Relaxed point defects in Ba2GaGeP (P21/m)

Each is one defect in a periodic cell, named by the atoms that it adds and removes. Nearby atoms may have rearranged, and its site needn't be the most stable one. Unless it was free, the lattice is the bulk crystal's, which may come from another functional.

P in place of one Ge atom (Ba48Ga24Ge23P25, charge +1), relaxed in r2SCAN:
120
Lattice="8.9999 13.5364 0.7679 -8.9999 13.5364 -0.7679 5.4403 0 16.4315" pbc="T T T"
Ba -6.271 12.407 0.143
Ba -6.272 16.921 0.142
Ga -0.929 3.41 0.916
Ba 2.745 7.896 0.893
Ba 2.752 12.409 0.897
Ba 2.752 16.919 0.897
Ba 2.746 21.433 0.893
Ga -0.955 7.891 0.973
Ga -0.957 12.41 0.979
Ga -0.957 16.919 0.978
Ga -0.954 21.437 0.974
P -3.334 7.883 1.318
P -3.346 12.41 1.319
P -3.346 16.92 1.319
P 0.204 1.125 1.583
Ge 0.276 10.144 1.648
Ge 0.278 14.663 1.646
Ge 0.277 19.182 1.648
Ge 0.295 5.621 1.651
Ga 8.072 12.382 1.684
Ge 0.296 23.704 1.651
P 5.666 7.91 2.086
P 5.713 12.434 2.074
P 5.713 16.894 2.074
Ba -2.644 10.147 3.346
Ba -2.631 14.664 3.349
Ba -2.644 19.18 3.346
Ba 6.373 10.158 4.117
Ba 6.436 14.663 4.117
Ba 6.372 19.168 4.117
Ba 0.851 3.397 4.505
Ba 0.853 7.903 4.499
Ba 0.844 12.408 4.501
Ba 0.844 16.921 4.502
Ba 0.853 21.425 4.5
Ba 0.852 25.93 4.505
Ge -2.061 7.895 6.19
Ge -2.061 12.408 6.195
Ge -2.061 16.922 6.194
P 1.556 1.126 6.498
P 1.555 5.636 6.516
P 1.554 10.151 6.522
P 1.551 14.663 6.519
P 1.555 19.175 6.523
P 1.555 23.69 6.517
Ga -0.831 5.641 6.859
Ga -0.831 10.151 6.861
Ge 6.939 12.409 6.949
Ba -4.519 14.663 6.939
Ga -0.832 14.664 6.861
Ge 6.939 16.921 6.948
Ga -0.831 19.176 6.861
Ge 6.939 7.897 6.959
Ga 8.168 10.15 7.627
Ga 8.169 14.664 7.62
Ba 4.478 5.641 7.713
Ba 4.477 10.149 7.715
Ba 4.475 14.664 7.708
Ba 4.477 19.177 7.715
Ba 4.478 23.685 7.714
Ba 0.959 3.382 8.721
Ba 0.962 7.895 8.724
Ba 0.964 12.408 8.723
Ba 0.965 16.919 8.724
Ba 0.962 21.432 8.725
Ga -2.731 12.407 8.812
Ga -2.731 16.919 8.812
Ge -1.498 10.151 9.484
Ba 9.959 12.409 9.49
Ge -1.5 14.662 9.487
Ge -1.499 19.174 9.484
Ga 6.271 7.894 9.581
Ga 6.274 12.407 9.577
Ga 6.274 16.92 9.576
Ga 6.272 21.432 9.581
P 3.881 3.385 9.912
P 3.885 7.893 9.919
P 3.889 12.41 9.917
P 3.89 16.919 9.917
P 3.885 21.434 9.919
P 3.881 25.942 9.912
Ge 7.501 10.151 10.248
Ge 7.506 14.663 10.241
Ge 7.502 19.174 10.248
Ba 4.568 1.126 11.915
Ba 4.588 5.638 11.939
Ba 4.584 10.149 11.941
Ba 4.602 14.663 11.936
Ba 4.585 19.177 11.941
Ba 4.588 23.688 11.939
Ba -0.917 7.9 12.329
Ba -0.913 12.398 12.321
Ba -0.913 16.93 12.319
Ba 8.082 7.892 13.098
Ba 8.073 12.407 13.092
Ba 8.073 16.922 13.092
P -0.222 10.163 14.362
P -0.289 14.663 14.397
P -0.222 19.163 14.362
Ga -2.67 14.663 14.648
Ge 5.152 3.385 14.775
Ge 5.162 7.892 14.793
Ge 5.154 12.41 14.797
Ge 5.154 16.922 14.796
Ge 5.163 21.439 14.794
Ge 5.15 25.944 14.774
P 8.772 10.153 15.125
P 8.766 14.663 15.121
P 8.772 19.174 15.125
Ga 6.396 5.647 15.461
Ba 2.685 5.66 15.53
Ga 6.388 10.155 15.466
Ba 2.68 14.665 15.549
Ga 6.383 14.665 15.463
Ga 6.388 19.175 15.466
Ga 6.396 23.682 15.461
Ba 2.697 10.154 15.553
Ba 2.697 19.175 15.552
Ba 11.685 10.132 16.297
Ba 11.674 14.663 16.28

Ga in place of one Ge atom (Ba48Ga25Ge23P24, charge -1), relaxed in r2SCAN:
120
Lattice="8.9999 13.5364 0.7679 -8.9999 13.5364 -0.7679 5.4403 0 16.4315" pbc="T T T"
Ba -6.268 12.421 0.099
Ba -6.268 16.909 0.099
Ba 2.742 7.895 0.883
Ba 2.739 12.411 0.885
Ba 2.739 16.919 0.885
Ba 2.742 21.434 0.882
Ga -0.951 3.361 1.039
Ga -0.943 7.91 0.977
Ga -0.946 12.411 0.97
Ga -0.946 16.917 0.97
Ga -0.943 21.419 0.977
P -3.336 7.909 1.31
P -3.335 12.409 1.305
P -3.334 16.922 1.305
Ga 0.323 1.127 1.642
Ge 0.265 5.662 1.64
Ge 0.282 10.164 1.648
Ge 0.282 19.163 1.648
Ge 0.264 23.665 1.641
Ge 0.279 14.663 1.651
Ga 8.049 12.432 1.806
P 5.664 7.884 2.078
P 5.637 12.39 2.09
P 5.638 16.941 2.09
Ba -2.633 10.158 3.337
Ba -2.654 14.665 3.329
Ba -2.633 19.171 3.338
Ba 6.358 10.148 4.107
Ba 6.378 14.665 4.096
Ba 6.359 19.183 4.107
Ba 0.873 3.378 4.477
Ba 0.855 7.894 4.483
Ba 0.862 12.409 4.481
Ba 0.862 16.917 4.481
Ba 0.855 21.434 4.482
Ba 0.873 25.949 4.479
Ge -2.059 7.899 6.179
Ge -2.062 12.409 6.174
Ge -2.061 16.92 6.174
P 1.553 1.127 6.53
P 1.556 5.644 6.52
P 1.556 10.153 6.516
P 1.554 14.663 6.518
P 1.555 19.174 6.516
P 1.556 23.683 6.519
Ga -0.834 5.639 6.855
Ge 6.941 7.894 6.946
Ga -0.834 10.153 6.854
Ge 6.944 12.408 6.945
Ba -4.523 14.664 6.945
Ga -0.836 14.663 6.852
Ge 6.944 16.922 6.946
Ga -0.835 19.175 6.854
Ga 8.166 10.152 7.622
Ga 8.164 14.664 7.626
Ba 4.481 5.639 7.711
Ba 4.481 10.153 7.711
Ba 4.484 14.664 7.702
Ba 4.481 19.175 7.71
Ba 4.48 23.689 7.711
Ba 0.965 3.385 8.715
Ba 0.965 7.899 8.715
Ba 0.964 12.41 8.714
Ba 0.964 16.919 8.714
Ba 0.964 21.43 8.716
Ga -2.72 12.408 8.801
Ga -2.719 16.92 8.802
Ge -1.497 10.152 9.48
Ba 9.965 12.407 9.482
Ge -1.497 14.663 9.474
Ge -1.498 19.175 9.481
Ga 6.28 7.897 9.571
Ga 6.276 12.41 9.569
Ga 6.277 16.92 9.569
Ga 6.28 21.433 9.571
P 3.892 3.384 9.916
P 3.89 7.899 9.91
P 3.886 12.409 9.906
P 3.886 16.922 9.906
P 3.89 21.431 9.91
P 3.892 25.945 9.916
Ge 7.504 10.152 10.25
Ge 7.504 19.176 10.25
Ge 7.501 14.663 10.252
Ba 4.581 5.645 11.948
Ba 4.587 10.156 11.943
Ba 4.569 14.665 11.945
Ba 4.587 19.174 11.943
Ba 4.581 23.684 11.948
Ba 4.593 1.128 11.963
Ba -0.935 7.898 12.323
Ba -0.918 12.407 12.318
Ba -0.919 16.92 12.32
Ba 8.066 7.894 13.089
Ba 8.076 12.408 13.091
Ba 8.076 16.92 13.092
P -0.228 10.143 14.345
P -0.177 14.664 14.298
P -0.227 19.186 14.344
Ga -2.563 14.665 14.705
Ge 5.178 3.378 14.805
Ge 5.155 7.905 14.778
Ge 5.16 12.412 14.771
Ge 5.159 16.92 14.771
Ge 5.154 21.426 14.777
Ge 5.178 25.954 14.804
P 8.776 10.152 15.115
P 8.78 14.665 15.118
P 8.777 19.176 15.115
Ga 6.382 5.636 15.449
Ga 6.381 23.694 15.45
Ba 2.691 10.155 15.536
Ga 6.386 10.155 15.451
Ba 2.703 14.665 15.535
Ga 6.388 14.665 15.454
Ba 2.69 19.174 15.536
Ga 6.386 19.175 15.45
Ba 2.709 5.628 15.556
Ba 11.708 10.164 16.323
Ba 11.718 14.665 16.33
